Relaxed structures from a DFT study of the reaction Ge2H6(g) → GeH3* + GeH3* (dissociative adsorption; the two halves go to facing atoms of two dimer rows) at whichever two nearby dimer atoms give the lowest path (bare Ge and bare Ge) on clean Ge(001)-2×1, strained by −1.5% in its plane

They can include metastable forms and reference structures, such as a clean host or a free molecule. Learned potentials proposed many of the starting structures, and made any amorphous part.

A slab (Ge114H38), relaxed in r2SCAN+rVV10 with the first 64 atoms held:
152
Lattice="15.761 0 0 0 15.761 0 0 0 27.5" pbc="T T F"
H 1.97 0.81 6
H 5.91 0.81 6
H 9.851 0.81 6
H 13.791 0.81 6
H 1.97 3.13 6
H 5.91 3.13 6
H 9.851 3.13 6
H 13.791 3.13 6
H 1.97 4.751 6
H 5.91 4.751 6
H 9.851 4.751 6
H 13.791 4.751 6
H 1.97 7.07 6
H 5.91 7.07 6
H 9.851 7.07 6
H 13.791 7.07 6
H 1.97 8.691 6
H 5.91 8.691 6
H 9.851 8.691 6
H 13.791 8.691 6
H 1.97 11.01 6
H 5.91 11.01 6
H 9.851 11.01 6
H 13.791 11.01 6
H 1.97 12.631 6
H 5.91 12.631 6
H 9.851 12.631 6
H 13.791 12.631 6
H 1.97 14.951 6
H 5.91 14.951 6
H 9.851 14.951 6
H 13.791 14.951 6
Ge 1.97 1.97 7.013
Ge 5.91 1.97 7.013
Ge 9.851 1.97 7.013
Ge 13.791 1.97 7.013
Ge 1.97 5.91 7.013
Ge 5.91 5.91 7.013
Ge 9.851 5.91 7.013
Ge 13.791 5.91 7.013
Ge 1.97 9.851 7.013
Ge 5.91 9.851 7.013
Ge 9.851 9.851 7.013
Ge 13.791 9.851 7.013
Ge 1.97 13.791 7.013
Ge 5.91 13.791 7.013
Ge 9.851 13.791 7.013
Ge 13.791 13.791 7.013
Ge 0 1.97 8.442
Ge 3.94 1.97 8.442
Ge 7.88 1.97 8.442
Ge 11.821 1.97 8.442
Ge 0 5.91 8.442
Ge 3.94 5.91 8.442
Ge 7.88 5.91 8.442
Ge 11.821 5.91 8.442
Ge 0 9.851 8.442
Ge 3.94 9.851 8.442
Ge 7.88 9.851 8.442
Ge 11.821 9.851 8.442
Ge 0 13.791 8.442
Ge 3.94 13.791 8.442
Ge 7.88 13.791 8.442
Ge 11.821 13.791 8.442
Ge 4.004 -0.001 9.87
Ge 7.87 0 9.866
Ge 11.881 -0.001 9.87
Ge 15.749 0 9.867
Ge 3.953 3.94 9.865
Ge 7.822 3.941 9.871
Ge 11.833 3.939 9.866
Ge 15.696 3.941 9.871
Ge 4.001 7.88 9.867
Ge 7.868 7.88 9.864
Ge 11.88 7.88 9.868
Ge 15.743 7.879 9.863
Ge 3.954 11.821 9.864
Ge 7.824 11.821 9.87
Ge 11.838 11.823 9.861
Ge 15.698 11.821 9.869
Ge 9.878 0.002 11.214
Ge 1.941 3.937 11.208
Ge 9.827 3.944 11.214
Ge 1.993 7.875 11.201
Ge 9.878 7.882 11.207
Ge 1.942 11.819 11.206
Ge 9.833 11.827 11.205
Ge 2 15.758 11.21
Ge 13.823 0.002 11.384
Ge 5.879 3.939 11.38
Ge 13.755 3.944 11.387
Ge 5.942 7.88 11.378
Ge 13.82 7.879 11.382
Ge 5.88 11.822 11.378
Ge 13.758 11.819 11.384
Ge 5.945 15.759 11.384
Ge 1.969 1.968 12.618
Ge 9.849 1.972 12.621
Ge 1.965 5.909 12.613
Ge 9.842 5.914 12.616
Ge 1.961 9.844 12.605
Ge 9.854 9.86 12.6
Ge 1.971 13.786 12.617
Ge 9.851 13.791 12.621
Ge 5.91 9.852 12.844
Ge 5.911 1.97 12.855
Ge 13.786 1.972 12.857
Ge 5.91 5.909 12.851
Ge 13.775 5.915 12.864
Ge 13.779 9.847 12.856
Ge 5.913 13.788 12.857
Ge 13.789 13.791 12.855
Ge 3.865 1.836 14.215
Ge 11.74 1.842 14.224
Ge 0.074 2.102 14.216
Ge 7.955 2.103 14.22
Ge 0.072 5.775 14.214
Ge 7.962 5.775 14.196
Ge 3.862 6.04 14.207
Ge 11.724 6.064 14.228
Ge 3.856 9.716 14.19
Ge 11.731 9.701 14.218
Ge 0.073 9.98 14.211
Ge 7.975 9.985 14.165
Ge 0.077 13.655 14.216
Ge 7.958 13.653 14.224
Ge 3.866 13.923 14.217
Ge 11.745 13.928 14.221
Ge 0.979 -0.002 15.017
Ge 8.86 -0.001 15.025
Ge 2.959 3.939 15.016
Ge 10.83 3.949 15.014
Ge 0.977 7.878 15.021
Ge 2.962 11.817 15.014
Ge 10.848 11.817 15.005
Ge 8.781 7.887 15.112
Ge 8.452 3.951 15.848
Ge 3.368 7.885 15.835
Ge 8.473 11.793 15.83
Ge 3.36 -0.001 15.855
Ge 11.24 0.002 15.861
Ge 0.58 3.939 15.855
Ge 11.221 7.889 15.895
Ge 0.581 11.815 15.853
H 7.706 7.999 16.681
H 5.438 10.605 16.695
Ge 5.751 10.206 18.132
Ge 7.284 8.346 18.172
H 6.685 7.038 18.673
H 4.466 9.788 18.838
H 8.599 8.632 18.885
H 6.398 11.374 18.861

A slab (Ge114H38), relaxed in r2SCAN+rVV10 with the first 64 atoms held:
152
Lattice="15.761 0 0 0 15.761 0 0 0 27.5" pbc="T T F"
H 1.97 0.81 6
H 5.91 0.81 6
H 9.851 0.81 6
H 13.791 0.81 6
H 1.97 3.13 6
H 5.91 3.13 6
H 9.851 3.13 6
H 13.791 3.13 6
H 1.97 4.751 6
H 5.91 4.751 6
H 9.851 4.751 6
H 13.791 4.751 6
H 1.97 7.07 6
H 5.91 7.07 6
H 9.851 7.07 6
H 13.791 7.07 6
H 1.97 8.691 6
H 5.91 8.691 6
H 9.851 8.691 6
H 13.791 8.691 6
H 1.97 11.01 6
H 5.91 11.01 6
H 9.851 11.01 6
H 13.791 11.01 6
H 1.97 12.631 6
H 5.91 12.631 6
H 9.851 12.631 6
H 13.791 12.631 6
H 1.97 14.951 6
H 5.91 14.951 6
H 9.851 14.951 6
H 13.791 14.951 6
Ge 1.97 1.97 7.013
Ge 5.91 1.97 7.013
Ge 9.851 1.97 7.013
Ge 13.791 1.97 7.013
Ge 1.97 5.91 7.013
Ge 5.91 5.91 7.013
Ge 9.851 5.91 7.013
Ge 13.791 5.91 7.013
Ge 1.97 9.851 7.013
Ge 5.91 9.851 7.013
Ge 9.851 9.851 7.013
Ge 13.791 9.851 7.013
Ge 1.97 13.791 7.013
Ge 5.91 13.791 7.013
Ge 9.851 13.791 7.013
Ge 13.791 13.791 7.013
Ge 0 1.97 8.442
Ge 3.94 1.97 8.442
Ge 7.88 1.97 8.442
Ge 11.821 1.97 8.442
Ge 0 5.91 8.442
Ge 3.94 5.91 8.442
Ge 7.88 5.91 8.442
Ge 11.821 5.91 8.442
Ge 0 9.851 8.442
Ge 3.94 9.851 8.442
Ge 7.88 9.851 8.442
Ge 11.821 9.851 8.442
Ge 0 13.791 8.442
Ge 3.94 13.791 8.442
Ge 7.88 13.791 8.442
Ge 11.821 13.791 8.442
Ge 4.002 0.001 9.868
Ge 7.867 0.001 9.866
Ge 11.881 0 9.869
Ge 15.746 0 9.865
Ge 3.953 3.94 9.866
Ge 7.821 3.941 9.871
Ge 11.834 3.938 9.862
Ge 15.698 3.94 9.868
Ge 4.002 7.88 9.869
Ge 7.868 7.881 9.866
Ge 11.88 7.881 9.867
Ge 15.747 7.881 9.866
Ge 3.954 11.82 9.866
Ge 7.822 11.82 9.87
Ge 11.837 11.822 9.862
Ge 15.699 11.82 9.87
Ge 1.997 0.001 11.207
Ge 9.877 0.004 11.21
Ge 1.941 3.94 11.207
Ge 9.828 3.94 11.209
Ge 1.998 7.882 11.208
Ge 9.879 7.883 11.21
Ge 1.943 11.819 11.209
Ge 9.832 11.821 11.206
Ge 5.941 0.003 11.382
Ge 5.879 3.941 11.383
Ge 13.756 3.94 11.38
Ge 5.941 7.879 11.382
Ge 13.82 7.881 11.38
Ge 5.88 11.818 11.382
Ge 13.757 11.819 11.383
Ge 13.82 15.759 11.382
Ge 1.967 1.971 12.615
Ge 9.849 1.971 12.621
Ge 1.965 5.911 12.613
Ge 9.847 5.909 12.607
Ge 1.968 9.85 12.62
Ge 9.848 9.858 12.611
Ge 1.967 13.791 12.613
Ge 9.85 13.791 12.611
Ge 5.909 1.972 12.858
Ge 13.785 1.969 12.852
Ge 5.907 5.909 12.857
Ge 13.779 5.911 12.85
Ge 5.911 9.848 12.856
Ge 13.778 9.848 12.856
Ge 5.905 13.792 12.85
Ge 13.785 13.789 12.855
Ge 3.858 1.838 14.216
Ge 11.742 1.834 14.22
Ge 0.07 2.101 14.212
Ge 7.955 2.108 14.223
Ge 0.067 5.774 14.208
Ge 7.971 5.769 14.187
Ge 3.857 6.041 14.215
Ge 11.733 6.051 14.212
Ge 3.865 9.715 14.219
Ge 11.732 9.702 14.223
Ge 0.069 9.982 14.213
Ge 7.974 9.98 14.188
Ge 0.073 13.655 14.213
Ge 7.952 13.663 14.204
Ge 3.859 13.925 14.213
Ge 11.737 13.922 14.216
Ge 8.858 0.002 15.018
Ge 2.945 3.94 15.019
Ge 10.842 3.942 15.011
Ge 0.968 7.877 15.016
Ge 2.958 11.82 15.015
Ge 10.836 11.815 15.012
Ge 0.976 15.759 15.015
Ge 8.8 7.872 15.115
Ge 8.466 3.955 15.849
Ge 8.452 11.823 15.828
Ge 3.356 0 15.855
Ge 0.562 3.94 15.852
Ge 3.349 7.877 15.853
Ge 11.244 7.87 15.881
Ge 0.577 11.817 15.853
Ge 11.236 15.757 15.857
H 7.944 7.698 16.806
H 6.222 9.42 17.207
Ge 7.255 8.579 17.941
H 10.164 10.01 18.094
H 6.57 7.513 18.79
Ge 9.012 9.782 19.06
H 8.46 11.11 19.554
H 9.489 8.939 20.237

A slab (Ge114H38), relaxed in r2SCAN+rVV10 with the first 64 atoms held:
152
Lattice="15.761 0 0 0 15.761 0 0 0 27.5" pbc="T T F"
H 1.97 0.81 6
H 5.91 0.81 6
H 9.851 0.81 6
H 13.791 0.81 6
H 1.97 3.13 6
H 5.91 3.13 6
H 9.851 3.13 6
H 13.791 3.13 6
H 1.97 4.751 6
H 5.91 4.751 6
H 9.851 4.751 6
H 13.791 4.751 6
H 1.97 7.07 6
H 5.91 7.07 6
H 9.851 7.07 6
H 13.791 7.07 6
H 1.97 8.691 6
H 5.91 8.691 6
H 9.851 8.691 6
H 13.791 8.691 6
H 1.97 11.01 6
H 5.91 11.01 6
H 9.851 11.01 6
H 13.791 11.01 6
H 1.97 12.631 6
H 5.91 12.631 6
H 9.851 12.631 6
H 13.791 12.631 6
H 1.97 14.951 6
H 5.91 14.951 6
H 9.851 14.951 6
H 13.791 14.951 6
Ge 1.97 1.97 7.013
Ge 5.91 1.97 7.013
Ge 9.851 1.97 7.013
Ge 13.791 1.97 7.013
Ge 1.97 5.91 7.013
Ge 5.91 5.91 7.013
Ge 9.851 5.91 7.013
Ge 13.791 5.91 7.013
Ge 1.97 9.851 7.013
Ge 5.91 9.851 7.013
Ge 9.851 9.851 7.013
Ge 13.791 9.851 7.013
Ge 1.97 13.791 7.013
Ge 5.91 13.791 7.013
Ge 9.851 13.791 7.013
Ge 13.791 13.791 7.013
Ge 0 1.97 8.442
Ge 3.94 1.97 8.442
Ge 7.88 1.97 8.442
Ge 11.821 1.97 8.442
Ge 0 5.91 8.442
Ge 3.94 5.91 8.442
Ge 7.88 5.91 8.442
Ge 11.821 5.91 8.442
Ge 0 9.851 8.442
Ge 3.94 9.851 8.442
Ge 7.88 9.851 8.442
Ge 11.821 9.851 8.442
Ge 0 13.791 8.442
Ge 3.94 13.791 8.442
Ge 7.88 13.791 8.442
Ge 11.821 13.791 8.442
Ge 4.001 -0.001 9.868
Ge 7.868 0 9.866
Ge 11.881 -0.001 9.869
Ge 15.746 0 9.866
Ge 3.954 3.94 9.866
Ge 7.822 3.941 9.871
Ge 11.837 3.939 9.863
Ge 15.699 3.941 9.87
Ge 4.002 7.88 9.868
Ge 7.869 7.88 9.866
Ge 11.88 7.88 9.868
Ge 15.747 7.88 9.866
Ge 3.953 11.821 9.865
Ge 7.821 11.821 9.87
Ge 11.835 11.822 9.862
Ge 15.699 11.821 9.869
Ge 1.997 0 11.207
Ge 1.943 3.941 11.209
Ge 9.831 3.939 11.208
Ge 1.998 7.881 11.208
Ge 9.878 7.877 11.211
Ge 1.942 11.819 11.208
Ge 9.829 11.821 11.207
Ge 9.877 15.758 11.211
Ge 13.82 0.002 11.383
Ge 5.88 3.943 11.382
Ge 13.757 3.944 11.384
Ge 5.942 7.88 11.381
Ge 13.82 7.88 11.381
Ge 5.878 11.821 11.381
Ge 13.757 11.822 11.381
Ge 5.941 15.757 11.38
Ge 1.967 1.97 12.616
Ge 9.851 1.969 12.614
Ge 1.968 5.911 12.616
Ge 9.846 5.902 12.613
Ge 1.966 9.85 12.618
Ge 9.848 9.853 12.606
Ge 1.967 13.79 12.613
Ge 9.849 13.788 12.618
Ge 5.905 1.968 12.847
Ge 13.786 1.973 12.854
Ge 5.912 5.912 12.858
Ge 13.778 5.914 12.86
Ge 5.907 9.851 12.852
Ge 13.78 9.852 12.85
Ge 5.91 13.789 12.857
Ge 13.785 13.792 12.855
Ge 3.862 1.837 14.213
Ge 11.739 1.845 14.218
Ge 0.072 2.104 14.215
Ge 7.951 2.095 14.203
Ge 0.072 5.776 14.213
Ge 7.972 5.777 14.194
Ge 3.864 6.048 14.217
Ge 11.731 6.064 14.225
Ge 3.862 9.72 14.215
Ge 11.733 9.718 14.21
Ge 0.068 9.984 14.213
Ge 7.97 9.992 14.181
Ge 0.073 13.657 14.212
Ge 7.956 13.65 14.22
Ge 3.86 13.925 14.214
Ge 11.74 13.931 14.221
Ge 0.976 0 15.015
Ge 2.96 3.942 15.015
Ge 10.836 3.951 15.016
Ge 0.971 7.881 15.019
Ge 2.953 11.822 15.016
Ge 10.836 11.824 15.011
Ge 8.857 15.757 15.017
Ge 8.798 7.889 15.111
Ge 8.45 3.931 15.833
Ge 8.458 11.803 15.847
Ge 3.356 0.001 15.854
Ge 11.236 0.008 15.857
Ge 0.58 3.941 15.853
Ge 3.354 7.884 15.854
Ge 11.241 7.9 15.877
Ge 0.572 11.82 15.853
H 7.918 8.097 16.788
H 6.321 6.303 17.348
H 10.226 5.659 17.957
Ge 7.362 7.209 17.988
H 6.691 8.259 18.868
Ge 9.238 6.115 19.018
H 8.72 4.919 19.805
H 9.909 7.109 19.957

A slab (Ge114H40), relaxed in r2SCAN+rVV10 with the first 64 atoms held:
154
Lattice="15.761 0 0 0 15.761 0 0 0 27.5" pbc="T T F"
H 1.97 0.81 6
H 5.91 0.81 6
H 9.851 0.81 6
H 13.791 0.81 6
H 1.97 3.13 6
H 5.91 3.13 6
H 9.851 3.13 6
H 13.791 3.13 6
H 1.97 4.751 6
H 5.91 4.751 6
H 9.851 4.751 6
H 13.791 4.751 6
H 1.97 7.07 6
H 5.91 7.07 6
H 9.851 7.07 6
H 13.791 7.07 6
H 1.97 8.691 6
H 5.91 8.691 6
H 9.851 8.691 6
H 13.791 8.691 6
H 1.97 11.01 6
H 5.91 11.01 6
H 9.851 11.01 6
H 13.791 11.01 6
H 1.97 12.631 6
H 5.91 12.631 6
H 9.851 12.631 6
H 13.791 12.631 6
H 1.97 14.951 6
H 5.91 14.951 6
H 9.851 14.951 6
H 13.791 14.951 6
Ge 1.97 1.97 7.013
Ge 5.91 1.97 7.013
Ge 9.851 1.97 7.013
Ge 13.791 1.97 7.013
Ge 1.97 5.91 7.013
Ge 5.91 5.91 7.013
Ge 9.851 5.91 7.013
Ge 13.791 5.91 7.013
Ge 1.97 9.851 7.013
Ge 5.91 9.851 7.013
Ge 9.851 9.851 7.013
Ge 13.791 9.851 7.013
Ge 1.97 13.791 7.013
Ge 5.91 13.791 7.013
Ge 9.851 13.791 7.013
Ge 13.791 13.791 7.013
Ge 0 1.97 8.442
Ge 3.94 1.97 8.442
Ge 7.88 1.97 8.442
Ge 11.821 1.97 8.442
Ge 0 5.91 8.442
Ge 3.94 5.91 8.442
Ge 7.88 5.91 8.442
Ge 11.821 5.91 8.442
Ge 0 9.851 8.442
Ge 3.94 9.851 8.442
Ge 7.88 9.851 8.442
Ge 11.821 9.851 8.442
Ge 0 13.791 8.442
Ge 3.94 13.791 8.442
Ge 7.88 13.791 8.442
Ge 11.821 13.791 8.442
Ge 3.999 0 9.871
Ge 7.867 0 9.871
Ge 11.878 0 9.871
Ge 15.747 0 9.871
Ge 3.961 3.938 9.864
Ge 7.827 3.939 9.869
Ge 11.84 3.936 9.859
Ge 15.713 3.938 9.867
Ge 3.991 7.881 9.868
Ge 7.86 7.881 9.865
Ge 11.869 7.881 9.867
Ge 15.742 7.879 9.864
Ge 3.96 11.822 9.864
Ge 7.825 11.823 9.869
Ge 11.832 11.822 9.863
Ge 15.704 11.825 9.863
Ge 1.998 0.002 11.219
Ge 1.958 3.946 11.21
Ge 9.835 3.937 11.203
Ge 1.989 7.88 11.21
Ge 9.867 7.883 11.21
Ge 1.949 11.824 11.199
Ge 9.827 11.812 11.212
Ge 9.878 15.758 11.221
Ge 5.936 0 11.389
Ge 13.816 0 11.387
Ge 5.885 3.944 11.383
Ge 13.767 3.936 11.37
Ge 5.929 7.882 11.382
Ge 13.808 7.881 11.375
Ge 5.885 11.818 11.384
Ge 13.761 11.826 11.37
Ge 1.961 1.978 12.621
Ge 9.842 1.974 12.622
Ge 1.94 5.907 12.607
Ge 9.819 5.901 12.588
Ge 1.914 9.863 12.586
Ge 9.798 9.852 12.61
Ge 1.96 13.785 12.619
Ge 9.841 13.781 12.622
Ge 13.821 5.901 12.837
Ge 13.811 9.861 12.836
Ge 5.902 1.975 12.859
Ge 13.784 1.974 12.855
Ge 5.94 5.912 12.86
Ge 5.935 9.851 12.861
Ge 5.902 13.787 12.862
Ge 13.781 13.787 12.857
Ge 11.742 5.931 14.14
Ge 3.832 9.826 14.134
Ge 11.735 9.831 14.144
Ge 3.853 1.836 14.225
Ge 11.739 1.827 14.225
Ge 0.067 2.104 14.221
Ge 7.947 2.101 14.223
Ge 0.101 5.808 14.204
Ge 8 5.814 14.204
Ge 3.859 5.951 14.179
Ge 7.978 9.936 14.243
Ge 0.091 9.953 14.202
Ge 0.065 13.655 14.22
Ge 7.948 13.651 14.225
Ge 3.852 13.935 14.226
Ge 11.736 13.932 14.226
Ge 10.781 3.897 15.043
Ge 2.892 11.866 15.046
Ge 10.777 11.864 15.05
Ge 0.971 15.759 15.019
Ge 8.854 15.757 15.022
Ge 2.897 3.905 15.055
Ge 0.621 7.881 15.374
Ge 8.533 7.862 15.435
Ge 11.021 7.88 15.416
Ge 3.109 7.901 15.456
Ge 3.35 0.005 15.862
Ge 11.233 0 15.863
Ge 0.515 3.959 15.855
Ge 8.405 3.958 15.851
Ge 0.511 11.801 15.854
Ge 8.403 11.807 15.87
H 0.141 7.883 16.839
H 11.626 7.879 16.83
Ge 3.85 8.179 17.742
Ge 8.01 7.628 17.792
H 5.14 8.993 17.786
H 6.763 6.772 17.986
H 4.062 6.845 18.449
H 9.184 6.927 18.473
H 2.757 8.964 18.464
H 7.797 8.986 18.456

A slab (Ge114H38), relaxed in r2SCAN+rVV10 with the first 64 atoms held:
152
Lattice="15.761 0 0 0 15.761 0 0 0 27.5" pbc="T T F"
H 1.97 0.81 6
H 5.91 0.81 6
H 9.851 0.81 6
H 13.791 0.81 6
H 1.97 3.13 6
H 5.91 3.13 6
H 9.851 3.13 6
H 13.791 3.13 6
H 1.97 4.751 6
H 5.91 4.751 6
H 9.851 4.751 6
H 13.791 4.751 6
H 1.97 7.07 6
H 5.91 7.07 6
H 9.851 7.07 6
H 13.791 7.07 6
H 1.97 8.691 6
H 5.91 8.691 6
H 9.851 8.691 6
H 13.791 8.691 6
H 1.97 11.01 6
H 5.91 11.01 6
H 9.851 11.01 6
H 13.791 11.01 6
H 1.97 12.631 6
H 5.91 12.631 6
H 9.851 12.631 6
H 13.791 12.631 6
H 1.97 14.951 6
H 5.91 14.951 6
H 9.851 14.951 6
H 13.791 14.951 6
Ge 1.97 1.97 7.013
Ge 5.91 1.97 7.013
Ge 9.851 1.97 7.013
Ge 13.791 1.97 7.013
Ge 1.97 5.91 7.013
Ge 5.91 5.91 7.013
Ge 9.851 5.91 7.013
Ge 13.791 5.91 7.013
Ge 1.97 9.851 7.013
Ge 5.91 9.851 7.013
Ge 9.851 9.851 7.013
Ge 13.791 9.851 7.013
Ge 1.97 13.791 7.013
Ge 5.91 13.791 7.013
Ge 9.851 13.791 7.013
Ge 13.791 13.791 7.013
Ge 0 1.97 8.442
Ge 3.94 1.97 8.442
Ge 7.88 1.97 8.442
Ge 11.821 1.97 8.442
Ge 0 5.91 8.442
Ge 3.94 5.91 8.442
Ge 7.88 5.91 8.442
Ge 11.821 5.91 8.442
Ge 0 9.851 8.442
Ge 3.94 9.851 8.442
Ge 7.88 9.851 8.442
Ge 11.821 9.851 8.442
Ge 0 13.791 8.442
Ge 3.94 13.791 8.442
Ge 7.88 13.791 8.442
Ge 11.821 13.791 8.442
Ge 4 0 9.87
Ge 7.865 0 9.869
Ge 11.878 -0.001 9.869
Ge 15.747 0 9.868
Ge 3.96 3.938 9.863
Ge 7.827 3.939 9.868
Ge 11.837 3.936 9.86
Ge 15.715 3.939 9.869
Ge 3.992 7.881 9.871
Ge 7.861 7.88 9.868
Ge 11.87 7.881 9.869
Ge 15.743 7.879 9.866
Ge 3.959 11.823 9.863
Ge 7.826 11.822 9.868
Ge 11.83 11.821 9.864
Ge 15.706 11.825 9.864
Ge 1.998 0.003 11.213
Ge 1.957 3.948 11.215
Ge 9.835 3.938 11.207
Ge 1.989 7.88 11.215
Ge 9.869 7.881 11.215
Ge 1.948 11.825 11.203
Ge 9.827 11.808 11.217
Ge 9.876 15.757 11.215
Ge 5.936 0 11.388
Ge 13.816 0 11.383
Ge 5.883 3.94 11.379
Ge 13.766 3.932 11.367
Ge 5.93 7.882 11.386
Ge 13.81 7.881 11.377
Ge 5.885 11.822 11.38
Ge 13.761 11.83 11.367
Ge 1.964 1.975 12.618
Ge 9.845 1.97 12.619
Ge 1.95 5.914 12.621
Ge 9.811 5.905 12.6
Ge 9.788 9.842 12.624
Ge 1.923 9.859 12.596
Ge 1.961 13.791 12.616
Ge 9.842 13.783 12.617
Ge 13.819 5.898 12.834
Ge 13.811 9.864 12.833
Ge 5.904 1.974 12.858
Ge 13.784 1.972 12.853
Ge 5.939 5.906 12.857
Ge 5.935 9.857 12.858
Ge 5.903 13.789 12.86
Ge 13.782 13.79 12.854
Ge 3.844 9.827 14.144
Ge 3.855 1.833 14.222
Ge 11.738 1.829 14.221
Ge 0.068 2.1 14.214
Ge 7.95 2.103 14.221
Ge 0.09 5.797 14.208
Ge 7.988 5.809 14.211
Ge 3.871 5.95 14.194
Ge 11.751 5.942 14.15
Ge 11.745 9.826 14.151
Ge 0.082 9.961 14.205
Ge 0.066 13.658 14.215
Ge 7.951 13.652 14.221
Ge 3.853 13.937 14.222
Ge 11.735 13.937 14.221
Ge 7.965 9.942 14.253
Ge 10.789 3.902 15.035
Ge 2.895 11.867 15.04
Ge 10.787 11.865 15.04
Ge 0.972 15.759 15.017
Ge 8.857 15.759 15.018
Ge 2.9 3.901 15.05
Ge 0.604 7.88 15.385
Ge 8.507 7.862 15.437
Ge 11.022 7.884 15.444
Ge 3.103 7.901 15.46
Ge 3.35 0.004 15.863
Ge 11.236 0.002 15.861
Ge 0.521 3.947 15.851
Ge 8.413 3.954 15.852
Ge 0.517 11.81 15.85
Ge 8.413 11.814 15.87
Ge 3.871 8.203 17.734
H 5.175 8.995 17.744
Ge 8.002 7.613 17.797
H 6.758 6.753 17.997
H 4.067 6.879 18.464
H 9.183 6.909 18.461
H 2.803 9.023 18.455
H 7.794 8.965 18.474

A slab (Ge114H38), relaxed in r2SCAN+rVV10 with the first 64 atoms held:
152
Lattice="15.761 0 0 0 15.761 0 0 0 27.5" pbc="T T F"
H 1.97 0.81 6
H 5.91 0.81 6
H 9.851 0.81 6
H 13.791 0.81 6
H 1.97 3.13 6
H 5.91 3.13 6
H 9.851 3.13 6
H 13.791 3.13 6
H 1.97 4.751 6
H 5.91 4.751 6
H 9.851 4.751 6
H 13.791 4.751 6
H 1.97 7.07 6
H 5.91 7.07 6
H 9.851 7.07 6
H 13.791 7.07 6
H 1.97 8.691 6
H 5.91 8.691 6
H 9.851 8.691 6
H 13.791 8.691 6
H 1.97 11.01 6
H 5.91 11.01 6
H 9.851 11.01 6
H 13.791 11.01 6
H 1.97 12.631 6
H 5.91 12.631 6
H 9.851 12.631 6
H 13.791 12.631 6
H 1.97 14.951 6
H 5.91 14.951 6
H 9.851 14.951 6
H 13.791 14.951 6
Ge 1.97 1.97 7.013
Ge 5.91 1.97 7.013
Ge 9.851 1.97 7.013
Ge 13.791 1.97 7.013
Ge 1.97 5.91 7.013
Ge 5.91 5.91 7.013
Ge 9.851 5.91 7.013
Ge 13.791 5.91 7.013
Ge 1.97 9.851 7.013
Ge 5.91 9.851 7.013
Ge 9.851 9.851 7.013
Ge 13.791 9.851 7.013
Ge 1.97 13.791 7.013
Ge 5.91 13.791 7.013
Ge 9.851 13.791 7.013
Ge 13.791 13.791 7.013
Ge 0 1.97 8.442
Ge 3.94 1.97 8.442
Ge 7.88 1.97 8.442
Ge 11.821 1.97 8.442
Ge 0 5.91 8.442
Ge 3.94 5.91 8.442
Ge 7.88 5.91 8.442
Ge 11.821 5.91 8.442
Ge 0 9.851 8.442
Ge 3.94 9.851 8.442
Ge 7.88 9.851 8.442
Ge 11.821 9.851 8.442
Ge 0 13.791 8.442
Ge 3.94 13.791 8.442
Ge 7.88 13.791 8.442
Ge 11.821 13.791 8.442
Ge 3.987 0.003 9.862
Ge 7.859 0.001 9.86
Ge 15.742 0.002 9.862
Ge 3.962 3.942 9.874
Ge 7.827 3.94 9.877
Ge 11.832 3.936 9.869
Ge 15.703 3.941 9.868
Ge 3.991 7.877 9.865
Ge 7.86 7.88 9.865
Ge 11.867 7.886 9.878
Ge 15.741 7.88 9.866
Ge 3.956 11.82 9.865
Ge 7.84 11.82 9.867
Ge 11.856 11.821 9.856
Ge 15.706 11.821 9.869
Ge 11.876 15.759 9.87
Ge 1.989 0.003 11.209
Ge 9.861 0.006 11.206
Ge 1.945 3.942 11.21
Ge 9.829 3.949 11.226
Ge 1.992 7.878 11.21
Ge 9.853 7.872 11.226
Ge 1.949 11.818 11.213
Ge 9.853 11.805 11.198
Ge 5.928 0.021 11.364
Ge 13.82 0.002 11.381
Ge 13.761 3.945 11.378
Ge 5.891 3.955 11.399
Ge 5.929 7.855 11.372
Ge 13.817 7.878 11.382
Ge 5.896 11.813 11.368
Ge 13.771 11.815 11.387
Ge 1.967 1.971 12.617
Ge 9.861 1.964 12.629
Ge 1.969 5.911 12.623
Ge 9.83 5.907 12.636
Ge 1.972 9.848 12.621
Ge 9.917 9.862 12.621
Ge 1.973 13.793 12.612
Ge 9.93 13.779 12.581
Ge 13.794 1.975 12.847
Ge 5.884 9.836 12.825
Ge 5.868 13.8 12.809
Ge 13.801 13.797 12.849
Ge 5.908 1.973 12.861
Ge 5.94 5.916 12.897
Ge 13.769 5.907 12.853
Ge 13.779 9.841 12.858
Ge 7.947 9.704 14.148
Ge 7.939 13.838 14.126
Ge 3.857 1.842 14.218
Ge 11.756 1.868 14.226
Ge 0.074 2.105 14.218
Ge 7.952 2.143 14.233
Ge 0.061 5.771 14.208
Ge 8.008 5.85 14.242
Ge 3.867 6.05 14.221
Ge 11.733 6.089 14.221
Ge 3.864 9.704 14.226
Ge 11.746 9.692 14.231
Ge 0.07 9.981 14.206
Ge 0.083 13.656 14.211
Ge 3.856 13.932 14.22
Ge 11.755 13.909 14.202
Ge 0.976 0.001 15.021
Ge 8.972 0.09 15.031
Ge 2.955 3.949 15.02
Ge 10.835 3.976 15.01
Ge 0.961 7.874 15.008
Ge 2.969 11.816 15.013
Ge 8.816 11.775 14.997
Ge 11.279 11.813 15.38
Ge 8.748 7.828 15.502
Ge 8.464 3.977 15.848
Ge 0.588 11.815 15.848
Ge 11.34 15.757 15.85
Ge 3.359 0.009 15.863
Ge 0.575 3.943 15.856
Ge 3.336 7.873 15.868
Ge 11.289 7.888 15.912
H 6.03 8.046 17.365
Ge 7.543 8.091 17.588
Ge 11.646 11.845 17.776
H 13.143 11.95 18.045
H 7.897 9.459 18.179
H 11.106 10.56 18.394
H 10.935 13.043 18.398
H 7.925 7.013 18.599
